Relaxed structures from a DFT study of interstitial H in a stack of monoclinic HfO2(010) between TiN(001) electrodes with 7.5 more O per nm²

They can include metastable forms and reference structures, such as a clean host or a free molecule. Learned potentials proposed many of the starting structures, and made any amorphous part.

A periodic cell (HHf56N60O128Ti60), relaxed in r2SCAN:
305
Lattice="10.59 0 0 3.6134 10.0883 0 0.1705 -0.6816 30.7804" pbc="T T T"
Ti 12.766 8.487 0.049
Ti 1.581 4.244 0.055
Ti 3.902 5.97 0.07
Ti 3.3 1.719 0.173
N 10.102 4.824 0.218
N 5.963 5.474 0.249
N 8.306 7.233 0.162
N 9.586 0.379 0.341
N 1.23 2.162 0.321
N 7.598 3.088 0.333
N 3.601 3.851 0.3
N 12.443 6.377 0.264
N 4.27 7.982 0.343
N 10.716 8.888 0.258
N 5.314 1.424 0.358
N 6.593 9.703 0.351
Ti 10.033 4.718 2.149
Ti 8.33 7.223 2.108
Ti 7.705 3.011 2.243
Ti 9.463 0.494 2.303
N 7.403 0.911 2.258
Ti 5.357 1.333 2.34
Ti 1.185 2.173 2.321
N 12.107 4.277 2.272
N 8.029 5.14 2.297
Ti 5.992 5.536 2.286
N 3.912 5.948 2.307
Ti 12.417 6.377 2.318
N 12.754 8.467 2.326
Ti 10.668 8.903 2.264
Ti 6.609 9.68 2.334
N 0.937 0.047 2.365
N 3.275 1.744 2.351
N 9.749 2.61 2.39
N 5.648 3.441 2.389
Ti 3.624 3.856 2.368
N 10.362 6.8 2.378
N 6.306 7.61 2.385
Ti 4.256 8.04 2.369
N 8.649 9.297 2.363
Ti 12.087 4.289 4.429
Ti 0.913 0.068 4.487
N 9.45 0.489 4.461
Ti 7.397 0.907 4.472
N 5.343 1.325 4.482
Ti 3.289 1.748 4.458
N 1.218 2.175 4.459
Ti 9.741 2.624 4.461
N 7.709 3.022 4.484
Ti 5.675 3.439 4.493
N 3.588 3.853 4.468
N 10.065 4.7 4.453
Ti 8.044 5.109 4.485
N 5.983 5.524 4.471
Ti 3.907 5.952 4.474
N 12.422 6.379 4.472
Ti 10.362 6.794 4.459
N 8.341 7.203 4.491
Ti 6.318 7.613 4.516
N 4.227 8.051 4.476
Ti 12.73 8.465 4.452
N 10.697 8.881 4.459
Ti 8.665 9.279 4.483
N 6.598 9.728 4.484
N 0.927 0.072 6.595
Ti 9.436 0.483 6.604
Ti 5.33 1.319 6.637
N 3.266 1.767 6.579
Ti 1.207 2.224 6.61
N 9.758 2.606 6.58
N 5.652 3.435 6.618
Ti 3.559 3.862 6.573
N 12.099 4.294 6.56
N 8.043 5.103 6.566
Ti 5.988 5.526 6.624
N 3.903 5.955 6.638
N 10.377 6.763 6.648
Ti 4.192 8.05 6.576
N 12.757 8.463 6.558
N 8.657 9.293 6.554
Ti 6.631 9.731 6.622
N 7.39 0.904 6.685
Ti 7.738 3 6.676
Ti 12.412 6.368 6.656
N 6.298 7.626 6.672
Ti 10.701 8.893 6.7
Ti 10.076 4.68 6.836
Ti 8.373 7.185 6.791
N 9.479 0.396 8.588
N 5.208 1.433 8.6
N 1.224 2.201 8.596
N 3.545 3.92 8.601
N 4.214 8.053 8.643
N 10.806 8.816 8.612
N 6.584 9.743 8.624
N 7.692 3.014 8.686
N 5.961 5.526 8.677
N 12.441 6.431 8.695
N 8.304 7.079 8.725
Ti 0.905 0.1 8.772
N 10.098 4.669 8.784
Ti 5.641 3.414 8.881
Ti 3.909 5.932 8.861
Ti 6.234 7.657 8.88
Ti 7.476 0.841 9.022
Ti 3.183 1.924 9.166
Ti 12.806 8.404 9.242
Ti 10.371 6.881 9.286
Ti 9.682 2.605 9.492
Ti 12.149 4.12 9.457
Ti 7.993 5.088 9.555
Ti 8.347 9.809 9.653
O 1.071 0.393 10.532
O 6.429 0.352 10.494
O 8.646 1.281 10.612
O 2.739 3.044 10.686
O 5.569 3.278 10.67
O 3.76 0.824 10.778
O 10.896 3.079 10.819
O 3.917 5.874 10.828
O 11.314 7.814 10.814
O 6.056 7.921 10.816
O 9.321 6.179 10.87
O 8.615 3.725 10.984
O 11.963 5.293 10.993
O 13.641 8.413 11.006
O 6.904 5.509 11.058
O 8.542 8.599 11.113
Hf 5.163 4.75 11.945
Hf 4.811 9.103 11.906
Hf 10.267 4.708 11.959
Hf 10.256 9.151 12.031
Hf 12.861 6.793 12.085
Hf 7.586 7.054 12.164
Hf 2.992 1.923 12.353
Hf 8.328 2.102 12.383
O 6.824 0.845 13.044
O 1.491 0.745 13.075
O 4.437 3.25 13.267
O 6.106 5.935 13.298
O 11.373 5.87 13.305
O 9.755 3.281 13.43
O 3.473 5.679 13.44
O 3.68 8.229 13.447
O 11.659 8.346 13.402
O 6.352 8.402 13.398
O 1.845 3.208 13.539
O 7.09 3.331 13.486
O 8.747 5.731 13.469
O 9.027 8.275 13.504
O 9.409 0.808 13.623
O 4.135 0.794 13.67
Hf 11.034 1.913 14.421
Hf 5.726 1.952 14.391
Hf 4.928 6.971 14.494
Hf 10.246 6.959 14.531
Hf 12.879 9.239 14.847
Hf 3.078 4.193 14.858
Hf 8.369 4.221 14.898
Hf 7.605 9.257 14.877
O 0.363 0.226 15.635
O 5.679 0.253 15.599
O 4.735 5.288 15.657
O 10.016 5.3 15.701
O 4.304 2.819 15.943
O 6.153 7.86 15.949
O 1.644 2.772 16.038
O 6.944 2.841 15.976
O 9.596 2.823 15.995
O 3.492 7.84 16.017
O 11.457 7.887 15.965
O 8.791 7.88 16.063
O 2.998 0.232 16.347
O 8.314 0.247 16.321
O 7.412 5.337 16.3
O 12.697 5.295 16.267
Hf 5.747 4.233 17.041
Hf 11.028 4.198 17.046
Hf 4.91 9.159 16.971
Hf 10.22 9.277 17.046
Hf 3.099 1.976 17.438
Hf 8.327 1.956 17.465
Hf 7.53 7.01 17.507
Hf 12.803 6.98 17.491
O 6.626 0.896 18.181
O 5.815 5.946 18.201
O 11.122 5.91 18.213
O 1.385 0.776 18.308
O 4.471 3.335 18.491
O 9.75 3.362 18.525
O 3.664 8.375 18.525
O 1.813 3.272 18.619
O 7.116 3.353 18.61
O 6.301 8.42 18.6
O 8.967 8.39 18.565
O 11.613 8.38 18.599
O 9.289 0.905 18.94
O 3.166 5.913 18.928
O 8.457 5.942 18.948
H 1.777 0.254 19.027
O 3.961 0.889 18.958
Hf 5.692 1.96 19.648
Hf 10.903 2.055 19.728
Hf 4.874 6.996 19.652
Hf 10.188 6.999 19.654
Hf 3.093 4.215 20.084
Hf 8.366 4.24 20.085
Hf 7.622 9.242 20.098
Hf 12.874 9.271 20.074
O 0.417 0.248 20.725
O 5.693 0.241 20.772
O 4.805 5.289 20.789
O 10.106 5.281 20.79
O 6.951 2.841 21.128
O 1.652 2.851 21.145
O 6.161 7.869 21.107
O 11.454 7.875 21.118
O 4.305 2.831 21.163
O 9.592 2.832 21.169
O 3.511 7.902 21.205
O 8.819 7.873 21.214
O 3.034 0.235 21.533
O 8.339 0.242 21.542
O 7.444 5.304 21.525
O 12.761 5.302 21.52
Hf 5.752 4.229 22.242
Hf 11.053 4.246 22.256
Hf 4.943 9.265 22.25
Hf 10.239 9.263 22.264
Hf 3.058 1.943 22.672
Hf 8.334 1.941 22.695
Hf 7.539 7.019 22.688
Hf 12.847 7.014 22.685
O 1.33 0.891 23.361
O 6.629 0.886 23.398
O 11.187 5.9 23.447
O 5.879 5.902 23.469
O 4.483 3.346 23.677
O 9.772 3.347 23.663
O 6.331 8.411 23.72
O 8.976 8.4 23.74
O 11.627 8.394 23.747
O 1.826 3.327 23.762
O 7.108 3.33 23.766
O 3.684 8.399 23.766
O 8.571 5.916 24.02
O 3.981 0.911 24.141
O 9.262 0.891 24.138
O 3.259 5.925 24.054
Hf 10.97 1.967 24.84
Hf 10.204 7.007 24.834
Hf 5.673 1.978 24.878
Hf 4.907 7.032 24.858
Hf 3.052 4.225 25.188
Hf 8.323 4.262 25.192
Hf 7.535 9.301 25.316
Hf 12.853 9.269 25.326
O 10.833 0.334 26.043
O 5.555 0.32 26.114
O 9.542 2.947 26.22
O 11.491 7.887 26.241
O 6.137 8.003 26.206
O 1.626 2.804 26.328
O 6.905 2.878 26.328
O 4.299 2.996 26.271
O 4.504 5.542 26.285
O 9.825 5.49 26.259
O 8.825 7.937 26.302
O 12.47 5.264 26.405
O 7.201 5.355 26.419
O 3.545 7.968 26.45
O 8.144 0.285 26.685
O 2.878 0.378 26.669
Hf 10.253 9.119 27.344
Hf 4.986 9.289 27.369
Hf 10.988 4.161 27.546
Hf 5.707 4.429 27.625
Hf 8.313 2.071 27.689
Hf 3.172 2.116 27.811
Hf 2.818 6.457 27.751
Hf 8.305 6.51 27.765
O 10.03 2.621 28.609
O 4.932 2.811 28.712
O 11.671 5.706 28.654
O 6.607 5.927 28.73
O 9.961 7.492 28.744
O 0.615 0.309 28.947
O 1.927 3.295 28.909
O 7.258 3.406 28.915
O 9.251 5.041 28.857
O 4.06 5.348 28.895
O 7.681 8.139 28.91
O 13.013 7.93 29.045
O 5.252 8.182 29.046
O 6.317 -0.153 29.118
O 3.308 0.747 29.198
O 8.53 0.784 29.232
Ti 10.23 1.409 30.063
Ti 10.586 6.13 30.159
Ti 8.892 8.612 30.235
Ti 6.426 7.094 30.266
Ti 8.204 4.34 30.437
Ti 5.772 2.822 30.473
Ti 4.808 9.297 30.562
Ti 7.485 0.293 30.704

A periodic cell (Hf56N60O128Ti60), relaxed in HSE06:
304
Lattice="10.59 0 0 3.6134 10.0883 0 0.1705 -0.6816 30.7804" pbc="T T T"
Ti 1.63 4.256 0.059
Ti 3.912 5.941 0.082
Ti 12.739 8.457 0.076
Ti 3.29 1.744 0.195
N 10.097 4.876 0.246
N 8.291 7.263 0.183
N 1.224 2.153 0.346
N 3.592 3.849 0.319
N 5.98 5.509 0.254
N 12.436 6.383 0.29
N 10.724 8.861 0.287
N 9.616 0.35 0.364
N 5.305 1.422 0.381
N 7.549 3.11 0.369
N 4.281 7.981 0.374
N 6.56 9.697 0.381
Ti 10.004 4.736 2.11
Ti 8.334 7.239 2.106
N 7.4 0.914 2.242
Ti 9.464 0.491 2.272
Ti 5.35 1.308 2.335
Ti 1.171 2.198 2.337
Ti 7.676 2.99 2.288
N 12.095 4.282 2.278
N 8.028 5.155 2.314
Ti 5.991 5.578 2.332
N 3.912 5.942 2.31
Ti 12.423 6.351 2.349
N 12.756 8.464 2.343
Ti 10.681 8.927 2.292
N 0.933 0.046 2.395
N 3.27 1.753 2.367
N 9.751 2.608 2.403
N 5.635 3.446 2.4
Ti 3.661 3.866 2.411
N 10.355 6.79 2.413
N 6.308 7.612 2.396
Ti 4.231 8.026 2.392
N 8.639 9.305 2.389
Ti 6.602 9.657 2.354
Ti 12.061 4.274 4.427
Ti 0.897 0.092 4.483
N 9.444 0.485 4.461
Ti 7.393 0.908 4.473
N 5.342 1.33 4.484
Ti 3.299 1.724 4.462
N 1.214 2.167 4.459
Ti 9.721 2.635 4.453
N 7.706 3.035 4.483
Ti 5.684 3.437 4.49
N 3.578 3.849 4.466
N 10.064 4.696 4.455
Ti 8.046 5.109 4.485
N 5.984 5.519 4.472
Ti 3.904 5.952 4.473
N 12.415 6.385 4.474
Ti 10.353 6.795 4.46
N 8.335 7.208 4.49
Ti 6.338 7.63 4.518
N 4.231 8.055 4.479
Ti 12.715 8.467 4.455
N 10.693 8.868 4.462
Ti 8.678 9.269 4.492
N 6.595 9.737 4.486
N 12.091 4.292 6.549
N 8.044 5.114 6.532
Ti 4.148 8.038 6.535
N 12.764 8.458 6.545
N 8.648 9.296 6.542
N 0.926 0.063 6.578
Ti 9.435 0.508 6.61
N 3.263 1.769 6.55
Ti 1.207 2.247 6.592
N 9.76 2.599 6.556
N 5.643 3.44 6.603
Ti 3.578 3.878 6.553
Ti 5.976 5.553 6.596
N 3.897 5.962 6.635
Ti 12.408 6.326 6.613
N 10.371 6.749 6.632
Ti 6.638 9.706 6.608
N 7.386 0.901 6.703
Ti 5.321 1.324 6.673
Ti 7.718 2.977 6.653
N 6.304 7.622 6.667
Ti 10.723 8.914 6.658
Ti 10.065 4.665 6.839
Ti 8.395 7.168 6.836
N 9.481 0.394 8.564
N 5.169 1.466 8.581
N 1.249 2.207 8.564
N 3.528 3.923 8.572
N 4.217 8.054 8.626
N 10.851 8.794 8.576
N 6.585 9.751 8.599
N 7.675 3.043 8.658
N 5.963 5.521 8.655
N 12.419 6.395 8.691
N 8.302 7.028 8.699
Ti 0.905 0.072 8.75
N 10.108 4.641 8.762
Ti 5.66 3.447 8.869
Ti 3.897 5.963 8.863
Ti 6.179 7.648 8.887
Ti 7.505 0.786 8.984
Ti 3.135 1.995 9.132
Ti 12.849 8.383 9.211
Ti 10.44 6.917 9.262
Ti 12.129 4.196 9.449
Ti 9.659 2.644 9.51
Ti 7.991 5.14 9.565
Ti 8.281 9.865 9.698
O 6.424 0.313 10.421
O 1.049 0.373 10.484
O 8.618 1.316 10.571
O 2.697 3.054 10.643
O 5.551 3.331 10.634
O 3.731 0.87 10.758
O 10.875 3.106 10.783
O 3.909 5.88 10.798
O 9.324 6.188 10.824
O 11.304 7.818 10.803
O 6.041 7.938 10.791
O 8.613 3.745 10.958
O 11.954 5.3 10.985
O 6.907 5.536 11.043
O 13.638 8.412 10.981
O 8.521 8.618 11.081
Hf 4.798 9.119 11.905
Hf 10.247 4.737 11.957
Hf 5.151 4.788 11.953
Hf 10.248 9.157 12.017
Hf 12.853 6.823 12.104
Hf 7.574 7.079 12.176
Hf 2.977 1.969 12.357
Hf 8.312 2.114 12.371
O 1.468 0.782 13.019
O 6.79 0.867 12.984
O 4.436 3.273 13.244
O 11.355 5.899 13.283
O 6.086 5.988 13.282
O 9.742 3.295 13.406
O 3.472 5.688 13.419
O 8.741 5.74 13.444
O 3.667 8.224 13.426
O 6.344 8.436 13.377
O 11.654 8.366 13.383
O 1.842 3.229 13.521
O 7.087 3.332 13.483
O 9.015 8.276 13.471
O 9.383 0.834 13.612
O 4.105 0.827 13.67
Hf 11.024 1.934 14.417
Hf 5.711 1.964 14.396
Hf 4.918 7.009 14.537
Hf 10.232 6.974 14.537
Hf 3.074 4.206 14.873
Hf 8.366 4.225 14.901
Hf 7.593 9.275 14.881
Hf 12.887 9.26 14.854
O 0.384 0.223 15.561
O 5.697 0.246 15.56
O 4.726 5.305 15.65
O 10.007 5.308 15.686
O 4.301 2.837 15.937
O 11.453 7.907 15.95
O 1.649 2.833 15.995
O 6.949 2.848 15.969
O 9.596 2.835 15.982
O 3.489 7.885 16.032
O 6.15 7.911 15.951
O 8.788 7.892 16.043
O 8.328 0.25 16.329
O 3.03 0.252 16.348
O 7.392 5.345 16.277
O 12.692 5.33 16.257
Hf 5.74 4.228 17.042
Hf 10.221 9.285 17.046
Hf 11.033 4.213 17.054
Hf 4.921 9.283 17.057
Hf 3.043 1.964 17.472
Hf 8.342 1.957 17.474
Hf 7.517 7.01 17.498
Hf 12.807 6.999 17.491
O 1.333 0.907 18.165
O 6.628 0.906 18.164
O 5.815 5.938 18.197
O 11.118 5.932 18.199
O 4.476 3.335 18.5
O 9.771 3.334 18.521
O 3.657 8.385 18.548
O 8.954 8.392 18.549
O 1.831 3.348 18.613
O 7.126 3.349 18.604
O 6.304 8.391 18.595
O 11.601 8.386 18.596
O 3.168 5.931 18.933
O 8.463 5.934 18.935
O 3.975 0.906 18.965
O 9.271 0.896 18.962
Hf 5.696 1.958 19.642
Hf 10.988 1.953 19.648
Hf 4.873 7.001 19.646
Hf 10.169 7.002 19.646
Hf 3.106 4.222 20.08
Hf 8.4 4.22 20.08
Hf 7.581 9.27 20.077
Hf 12.873 9.265 20.083
O 0.391 0.228 20.761
O 5.684 0.238 20.764
O 4.811 5.292 20.792
O 10.106 5.289 20.791
O 1.675 2.831 21.131
O 6.967 2.837 21.13
O 6.147 7.875 21.113
O 11.442 7.874 21.121
O 4.322 2.838 21.177
O 9.615 2.831 21.177
O 3.503 7.887 21.226
O 8.798 7.889 21.204
O 7.451 5.29 21.527
O 12.753 5.285 21.529
O 3.032 0.227 21.561
O 8.327 0.229 21.562
Hf 5.762 4.223 22.234
Hf 11.052 4.212 22.227
Hf 4.935 9.258 22.253
Hf 10.227 9.265 22.252
Hf 3.058 1.94 22.668
Hf 8.348 1.937 22.68
Hf 7.535 7.009 22.672
Hf 12.829 6.994 22.684
O 1.335 0.883 23.378
O 6.627 0.884 23.396
O 11.176 5.878 23.448
O 5.877 5.893 23.468
O 4.49 3.338 23.694
O 9.781 3.331 23.683
O 6.33 8.39 23.731
O 8.973 8.387 23.744
O 1.829 3.312 23.775
O 7.116 3.316 23.776
O 3.678 8.386 23.788
O 11.62 8.374 23.756
O 8.562 5.914 24.04
O 3.252 5.918 24.075
O 3.981 0.912 24.165
O 9.259 0.888 24.166
Hf 10.976 1.947 24.845
Hf 10.202 6.998 24.825
Hf 5.682 1.962 24.872
Hf 4.905 7.017 24.852
Hf 3.06 4.214 25.189
Hf 8.336 4.248 25.189
Hf 7.545 9.289 25.309
Hf 12.858 9.259 25.329
O 5.572 0.301 26.114
O 10.85 0.308 26.055
O 11.482 7.891 26.242
O 6.137 7.994 26.205
O 1.635 2.786 26.349
O 6.915 2.857 26.343
O 9.554 2.946 26.255
O 4.312 2.998 26.3
O 4.507 5.534 26.306
O 9.828 5.482 26.281
O 8.827 7.927 26.32
O 12.483 5.235 26.443
O 7.214 5.323 26.443
O 3.543 7.95 26.481
O 8.165 0.267 26.741
O 2.898 0.352 26.706
Hf 10.257 9.109 27.354
Hf 5.001 9.253 27.368
Hf 10.995 4.143 27.55
Hf 5.715 4.4 27.622
Hf 8.321 2.066 27.708
Hf 3.181 2.103 27.821
Hf 2.828 6.434 27.773
Hf 8.322 6.486 27.769
O 10.048 2.604 28.644
O 4.931 2.81 28.744
O 11.662 5.687 28.683
O 6.615 5.923 28.74
O 9.957 7.478 28.768
O 1.938 3.285 28.934
O 7.265 3.404 28.923
O 9.245 5.035 28.902
O 4.071 5.342 28.928
O 7.695 8.117 28.943
O 0.635 0.265 28.968
O 13.018 7.891 29.092
O 5.282 8.169 29.082
O 6.338 -0.182 29.154
O 3.317 0.761 29.241
O 8.532 0.821 29.304
Ti 10.288 1.358 30.028
Ti 10.578 6.082 30.161
Ti 8.911 8.578 30.216
Ti 6.441 7.027 30.277
Ti 5.72 2.839 30.514
Ti 8.129 4.305 30.464
Ti 4.844 9.228 30.593
Ti 7.451 0.348 30.741

A periodic cell (HHf56N60O128Ti60), relaxed in HSE06:
305
Lattice="10.59 0 0 3.6134 10.0883 0 0.1705 -0.6816 30.7804" pbc="T T T"
Ti 1.622 4.251 0.09
Ti 3.914 5.944 0.114
Ti 12.737 8.461 0.086
Ti 3.29 1.733 0.209
N 10.096 4.866 0.249
N 8.301 7.255 0.185
N 1.223 2.143 0.344
N 3.588 3.844 0.324
N 5.977 5.503 0.259
N 12.432 6.381 0.289
N 10.72 8.861 0.289
N 9.615 0.349 0.365
N 5.303 1.412 0.382
N 7.546 3.109 0.371
N 4.278 7.979 0.377
N 6.567 9.688 0.382
Ti 10 4.731 2.125
Ti 8.333 7.237 2.117
N 7.398 0.912 2.241
Ti 9.463 0.493 2.282
Ti 5.348 1.305 2.346
Ti 1.169 2.191 2.347
Ti 7.675 2.986 2.294
N 12.095 4.279 2.273
N 8.026 5.153 2.314
Ti 5.99 5.578 2.339
N 3.909 5.941 2.307
N 12.753 8.463 2.345
Ti 10.676 8.927 2.296
N 0.931 0.044 2.389
N 3.268 1.749 2.365
N 9.747 2.607 2.402
N 5.633 3.443 2.399
Ti 3.657 3.86 2.414
Ti 12.419 6.349 2.354
N 10.354 6.788 2.412
N 6.306 7.608 2.394
Ti 4.232 8.027 2.401
N 8.638 9.302 2.391
Ti 6.601 9.653 2.365
Ti 12.06 4.27 4.42
Ti 0.894 0.086 4.484
N 9.442 0.484 4.459
Ti 7.391 0.907 4.472
N 5.339 1.328 4.486
Ti 3.296 1.726 4.46
N 1.211 2.166 4.459
Ti 9.721 2.632 4.452
N 7.704 3.034 4.483
Ti 5.68 3.433 4.49
N 3.576 3.846 4.467
N 10.062 4.694 4.453
Ti 8.041 5.106 4.485
N 5.982 5.517 4.471
Ti 3.902 5.951 4.472
N 12.412 6.384 4.474
Ti 10.353 6.795 4.46
N 8.333 7.207 4.491
Ti 6.335 7.632 4.523
N 4.229 8.055 4.479
Ti 12.714 8.468 4.454
N 10.69 8.867 4.462
Ti 8.674 9.269 4.493
N 6.593 9.735 4.486
Ti 3.572 3.875 6.545
N 8.041 5.113 6.533
Ti 4.146 8.041 6.531
N 12.76 8.459 6.545
N 8.647 9.295 6.543
N 0.923 0.064 6.58
Ti 9.434 0.507 6.601
N 3.26 1.769 6.556
Ti 1.204 2.246 6.581
N 9.756 2.599 6.554
Ti 7.718 2.975 6.649
N 5.641 3.439 6.6
N 12.089 4.293 6.55
Ti 5.975 5.551 6.591
N 3.896 5.961 6.638
Ti 12.405 6.325 6.609
N 10.369 6.749 6.631
Ti 6.635 9.71 6.598
N 7.384 0.901 6.703
Ti 5.318 1.321 6.662
N 6.3 7.622 6.671
Ti 10.72 8.916 6.652
Ti 10.063 4.663 6.829
Ti 8.394 7.169 6.821
N 9.479 0.398 8.563
N 5.167 1.464 8.579
N 1.238 2.212 8.562
N 3.527 3.921 8.569
N 4.216 8.056 8.624
N 10.843 8.795 8.576
N 6.582 9.757 8.599
Ti 0.901 0.076 8.739
N 7.674 3.039 8.656
N 5.962 5.519 8.655
N 12.418 6.401 8.685
N 8.297 7.034 8.693
N 10.097 4.643 8.758
Ti 3.892 5.959 8.834
Ti 5.654 3.442 8.861
Ti 6.183 7.649 8.858
Ti 7.505 0.79 8.973
Ti 3.137 1.986 9.12
Ti 10.435 6.918 9.248
Ti 12.846 8.388 9.195
Ti 12.127 4.178 9.426
Ti 9.658 2.639 9.493
Ti 7.987 5.139 9.537
Ti 8.282 9.867 9.675
O 6.424 0.326 10.419
O 1.05 0.379 10.482
O 8.623 1.311 10.573
O 2.694 3.054 10.637
O 5.548 3.323 10.634
O 3.734 0.868 10.754
O 10.869 3.101 10.779
O 3.897 5.881 10.801
O 9.316 6.195 10.819
O 11.305 7.818 10.8
O 6.042 7.937 10.794
O 8.604 3.746 10.955
O 11.948 5.295 10.97
O 6.904 5.534 11.035
O 13.637 8.412 10.98
O 8.524 8.625 11.075
Hf 10.241 4.738 11.931
Hf 5.156 4.791 11.928
Hf 4.794 9.12 11.884
Hf 10.248 9.166 11.995
Hf 12.855 6.805 12.064
Hf 7.57 7.084 12.145
Hf 2.976 1.97 12.336
Hf 8.312 2.123 12.355
O 1.469 0.787 13.017
O 6.791 0.876 12.982
O 4.434 3.281 13.245
O 11.352 5.905 13.264
O 6.086 5.986 13.277
O 9.741 3.305 13.401
O 3.47 5.706 13.43
O 8.737 5.756 13.442
O 3.669 8.246 13.438
O 6.34 8.435 13.385
O 11.643 8.378 13.387
O 1.845 3.235 13.518
O 7.086 3.34 13.482
O 9.009 8.297 13.467
O 9.385 0.841 13.61
O 4.104 0.835 13.67
Hf 11.026 1.94 14.397
Hf 5.714 1.968 14.379
Hf 4.923 7.013 14.514
Hf 10.236 6.992 14.502
Hf 12.889 9.262 14.831
Hf 3.087 4.206 14.851
Hf 8.364 4.24 14.879
Hf 7.593 9.278 14.862
O 0.38 0.243 15.572
O 5.693 0.256 15.559
O 4.732 5.312 15.652
O 10.007 5.329 15.664
O 4.303 2.842 15.944
O 11.453 7.909 15.948
O 1.652 2.834 15.996
O 6.947 2.853 15.97
O 9.594 2.851 15.975
O 3.494 7.899 16.042
O 6.146 7.917 15.96
O 8.783 7.901 16.04
O 12.697 5.34 16.243
O 8.327 0.253 16.326
O 7.399 5.348 16.287
O 3.025 0.26 16.351
Hf 5.739 4.233 17.032
Hf 11.032 4.243 16.999
Hf 4.921 9.292 17.033
Hf 10.215 9.289 17.023
Hf 3.051 1.967 17.467
Hf 8.333 1.957 17.452
Hf 7.514 7.021 17.49
Hf 12.811 6.999 17.469
O 1.344 0.905 18.217
O 6.634 0.904 18.162
O 5.813 5.947 18.198
O 11.115 5.943 18.18
O 4.471 3.341 18.503
O 9.759 3.384 18.49
O 8.964 8.387 18.546
O 7.123 3.348 18.609
O 1.819 3.378 18.595
O 3.668 8.413 18.569
O 6.303 8.409 18.617
O 11.605 8.39 18.588
O 8.448 5.944 18.948
O 3.167 5.951 18.94
O 3.988 0.904 18.971
O 9.288 0.927 18.975
Hf 5.705 1.958 19.641
Hf 10.968 2.116 19.59
Hf 4.885 6.994 19.649
Hf 10.169 6.989 19.64
H 1.113 -0.099 19.851
Hf 12.826 9.241 20.041
Hf 3.12 4.232 20.08
Hf 8.382 4.228 20.081
Hf 7.624 9.26 20.083
O 0.564 0.187 20.602
O 5.732 0.228 20.757
O 4.816 5.295 20.8
O 10.117 5.27 20.777
O 1.679 2.845 21.102
O 6.975 2.836 21.134
O 6.164 7.858 21.121
O 11.452 7.873 21.102
O 4.326 2.836 21.176
O 9.631 2.815 21.153
O 8.82 7.879 21.211
O 3.511 7.951 21.244
O 7.462 5.285 21.536
O 12.768 5.292 21.53
O 3.061 0.203 21.571
O 8.418 0.218 21.573
Hf 11.066 4.218 22.24
Hf 5.767 4.216 22.253
Hf 10.256 9.256 22.269
Hf 5.002 9.188 22.353
Hf 3.069 1.93 22.663
Hf 8.359 1.937 22.691
Hf 7.565 6.994 22.683
Hf 12.853 6.992 22.698
O 1.299 0.881 23.313
O 6.64 0.884 23.381
O 11.185 5.883 23.439
O 5.885 5.897 23.469
O 4.494 3.328 23.69
O 9.784 3.324 23.665
O 6.354 8.389 23.733
O 8.998 8.378 23.74
O 1.834 3.294 23.763
O 7.12 3.317 23.776
O 3.709 8.359 23.817
O 11.648 8.373 23.752
O 8.572 5.902 24.044
O 3.253 5.9 24.081
O 3.974 0.903 24.163
O 9.255 0.885 24.18
Hf 10.213 6.986 24.845
Hf 10.974 1.945 24.854
Hf 5.688 1.965 24.887
Hf 4.913 6.973 24.902
Hf 3.057 4.19 25.211
Hf 8.337 4.242 25.214
Hf 7.564 9.294 25.338
Hf 12.87 9.253 25.351
O 10.88 0.291 26.036
O 5.594 0.291 26.106
O 9.567 2.929 26.244
O 11.495 7.88 26.24
O 6.152 7.986 26.204
O 1.644 2.78 26.335
O 6.933 2.845 26.335
O 4.318 2.967 26.293
O 4.515 5.499 26.304
O 9.836 5.469 26.275
O 8.841 7.92 26.323
O 12.493 5.229 26.451
O 7.218 5.322 26.452
O 3.558 7.935 26.497
O 2.915 0.342 26.715
O 8.186 0.251 26.753
Hf 10.273 9.095 27.374
Hf 5.016 9.245 27.391
Hf 11.005 4.136 27.577
Hf 8.329 2.058 27.725
Hf 5.725 4.405 27.669
Hf 3.19 2.101 27.847
Hf 2.826 6.427 27.806
Hf 8.331 6.485 27.792
O 10.055 2.592 28.639
O 11.665 5.685 28.689
O 4.936 2.804 28.754
O 6.627 5.921 28.754
O 9.968 7.475 28.768
O 1.939 3.284 28.93
O 7.274 3.403 28.918
O 9.257 5.025 28.901
O 4.086 5.336 28.928
O 7.702 8.118 28.946
O 0.631 0.257 28.966
O 13.013 7.896 29.094
O 5.286 8.158 29.087
O 6.335 -0.178 29.152
O 3.311 0.751 29.245
O 8.529 0.817 29.31
Ti 10.29 1.349 30.044
Ti 10.581 6.075 30.19
Ti 8.915 8.58 30.231
Ti 6.444 7.039 30.301
Ti 5.717 2.83 30.543
Ti 8.13 4.304 30.474
Ti 4.839 9.227 30.604
Ti 7.448 0.349 30.755
